Relaxed surfaces of Co4Ga3Ge (R3)

Miller indices refer to the conventional cell with roughly a = 6.6 Å, c = 8.0 Å. A slab's termination, or an adsorbate's site, needn't be the most stable one. Unless it was free, the lattice is the bulk crystal's, which may come from another functional.

A (10-11) slab (12 Co, 9 Ga and 3 Ge atoms, net moment 10.3 μB), relaxed in r2SCAN with the first 8 atoms held:
24
Lattice="4.6013 0 0 -0.0456 4.6011 0 0 0 26.5075" pbc="T T F"
Ga 0.889 0.042 11.643
Co 3.26 0.955 11.611
Ge 3.13 3.162 12.511
Co 0.923 2.26 12.61
Co 4.461 4.505 13.868
Ga 2.271 0.866 13.984
Ga -0.012 2.271 14.832
Co 2.206 3.237 14.897
Ga 1.183 0.158 7.037
Co 3.456 0.887 7.27
Ge 3.163 3.15 7.797
Co 0.922 2.344 8.006
Co 4.492 4.546 9.207
Ga 2.264 0.943 9.458
Ga 0.011 2.339 10.233
Co 2.256 3.288 10.278
Ga 0.859 0.021 16.241
Co 3.206 0.928 16.242
Ge 3.147 3.168 17.033
Co 0.891 2.21 17.279
Co 4.441 4.515 18.483
Ga 2.214 0.785 18.753
Co 1.956 3.12 19.186
Ga 4.255 2.3 19.462

A (10-11) slab (12 Co, 9 Ga and 3 Ge atoms, net moment 10.3 μB), relaxed in r2SCAN with the first 8 atoms held:
24
Lattice="4.6013 0 0 -0.0456 4.6011 0 0 0 26.5645" pbc="T T F"
Co 4.506 4.551 11.611
Ga 2.316 0.912 11.727
Ga 0.033 2.317 12.574
Co 2.251 3.283 12.639
Ga 0.889 0.042 13.987
Co 3.26 0.955 13.954
Ge 3.13 3.162 14.855
Co 0.923 2.26 14.954
Ga 2.1 0.952 7.116
Co 4.392 0.083 7.315
Ga 0.072 2.424 7.839
Co 2.335 3.312 8.029
Co 3.336 1.004 9.294
Ga 1.001 0.053 9.48
Co 0.974 2.299 10.325
Ge 3.205 3.177 10.259
Co 4.464 4.486 16.227
Ga 2.249 0.82 16.307
Ga 4.517 2.23 17.104
Co 2.176 3.219 17.33
Co 3.154 0.849 18.544
Ga 0.821 0.074 18.672
Co 1.08 2.347 19.3
Ge 3.39 3.027 19.491

A (21-31) slab (20 Co, 15 Ga and 5 Ge atoms, net moment 21 μB), relaxed in r2SCAN with the first 8 atoms held:
40
Lattice="4.6013 0 0 -0.1367 10.2472 0 0 0 22.9086" pbc="T T F"
Ge 3.13 6.346 11.142
Co 2.297 1.348 11.174
Co 3.26 3.97 11.328
Ga 2.225 9.067 11.423
Ga 0.079 0.455 11.549
Co 0.923 5.585 11.635
Ga 0.889 3.169 11.767
Co 4.461 8.155 11.751
Ge 3.172 4.352 7.002
Ga 2.063 6.861 7.136
Ga 1.113 1.076 7.247
Ga 0.071 8.677 7.174
Co 2.324 9.379 7.247
Co 3.446 2.022 7.386
Co 0.891 3.507 7.526
Co 4.4 6.233 7.708
Ge 3.252 0.2 9.136
Co 2.2 5.437 9.103
Co 3.25 8.023 9.099
Ga 2.322 2.945 9.398
Ga -0.014 4.594 9.497
Co 0.872 9.74 9.54
Co 0.02 1.996 9.579
Ga 0.883 7.325 9.724
Ge 3.208 2.206 13.193
Co 2.283 7.556 13.389
Co 3.145 10.062 13.411
Ga 2.204 4.942 13.46
Ga 0.011 6.61 13.575
Ga 0.794 9.326 13.777
Co 0.978 1.52 13.877
Co 4.434 4.107 13.856
Co 2.124 3.261 15.198
Co 3.286 5.853 15.423
Co 1.076 7.597 15.584
Ge 3.355 8.288 15.625
Co 0.068 0.09 15.728
Ga 2.41 0.798 15.756
Ga 4.399 2.692 15.84
Ga 0.999 5.204 16.008

A (11-20) slab (16 Co, 12 Ga and 4 Ge atoms, net moment 15.5 μB), relaxed in r2SCAN with the first 12 atoms held:
32
Lattice="4.6013 0 0 -0.0912 6.4743 0 0 0 26.6973" pbc="T T F"
Co 0.968 3.995 11.592
Co 3.306 2.367 11.817
Ga 0.935 1.748 12.488
Co 2.251 6.307 12.507
Ga 0.033 5.581 13.148
Ga 2.316 3.991 13.549
Ge 3.222 1.322 14.152
Co 4.552 3.232 14.152
Co 1.014 0.758 14.862
Co 3.26 5.604 15.086
Co 2.297 3.07 15.777
Ga 0.889 4.985 15.758
Ga 2.175 3.598 6.94
Ge 3.373 1.172 7.595
Co 4.479 3.289 7.708
Co 1.067 0.949 8.292
Co 3.328 5.431 8.462
Ga 0.973 5.045 9.085
Co 2.264 3 9.309
Ga 0.046 2.362 9.934
Ga 2.415 0.691 10.274
Ge 3.187 4.561 10.878
Co -0.049 6.446 10.858
Ga 0.102 2.407 16.418
Ga 2.298 0.714 16.766
Co 4.533 0.062 17.359
Ge 3.225 4.481 17.557
Co 0.985 4.156 18.206
Co 3.34 2.159 18.362
Co 2.143 6.23 18.955
Ga 1.057 1.909 19.108
Ga 4.448 6.001 19.756

A (01-12) slab (16 Co, 12 Ga and 4 Ge atoms, net moment 15.8 μB), relaxed in r2SCAN with the first 12 atoms held:
32
Lattice="4.6013 0 0 0 6.5394 0 0 0 26.5429" pbc="T T F"
Ga 4.544 4.274 10.843
Co 3.169 2.335 10.866
Co 2.16 4.914 11.569
Co 4.415 0 11.731
Ga 2.179 0.602 12.49
Co 0.832 2.56 12.495
Ge 3.039 3.27 13.059
Ga 0.753 4.933 13.484
Ga 4.498 1.004 14.081
Co 3.124 5.605 14.104
Co 2.114 1.645 14.807
Co 4.37 3.27 14.968
Ga 1 5.406 6.958
Ga 4.429 1.274 7.512
Co 3.289 5.639 7.737
Co 2.14 1.404 8.28
Co 4.433 3.524 8.408
Ga 2.187 3.822 9.088
Co 0.875 5.913 9.345
Ge 3.086 6.51 9.906
Ga 0.775 1.769 10.221
Ga 2.137 3.848 15.764
Co 0.697 5.731 15.777
Ge 2.914 6.458 16.296
Ga 0.725 1.688 16.662
Co 3.1 2.218 17.269
Ga 4.353 4.303 17.571
Co 1.998 4.735 18.13
Co 4.268 0.16 18.212
Co 0.737 2.493 18.919
Ga 1.943 0.412 19.017
Ge 3.037 2.932 19.55

A (2-1-13) slab (20 Co, 15 Ga and 5 Ge atoms, net moment 20.2 μB), relaxed in r2SCAN with the first 11 atoms held:
40
Lattice="4.6013 0 0 -0.0456 10.3295 0 0 0 22.8827" pbc="T T F"
Co 3.215 1.883 9.689
Ga 2.225 6.957 9.725
Ga 4.544 7.836 11.109
Co 0.877 2.607 11.165
Co 4.415 10.266 11.242
Ga 0.798 5.171 11.361
Ge 3.085 3.458 11.478
Co 2.16 8.672 11.597
Co 3.169 6.003 11.738
Ga 2.225 0.747 11.774
Ga 4.544 1.626 13.158
Ga -0.011 9.922 6.946
Ga 1.103 7.473 7.122
Co 0.801 4.917 7.241
Ge 3.066 5.525 7.202
Co 4.323 1.919 7.382
Ga 2.046 2.864 7.424
Co 2.34 0.436 7.552
Co 3.356 7.995 7.715
Ga 4.551 3.744 9.104
Co 4.465 6.229 9.072
Co 0.939 8.851 9.112
Ga 0.884 1.03 9.374
Co 2.209 4.534 9.527
Ge 3.149 9.617 9.457
Co 4.426 4.083 13.309
Co 0.796 6.697 13.302
Ga 0.776 9.305 13.376
Ge 3.071 7.605 13.489
Co 2.157 2.434 13.648
Ga 2.16 4.85 13.823
Co 3.145 10.099 13.766
Co 0.765 0.481 15.241
Co 4.488 8.156 15.321
Co 1.96 6.729 15.495
Ge 3.036 1.216 15.63
Ga 0.875 3.084 15.591
Co 3.237 3.639 15.588
Ga 4.301 5.752 15.581
Ga 2.184 9.045 15.964
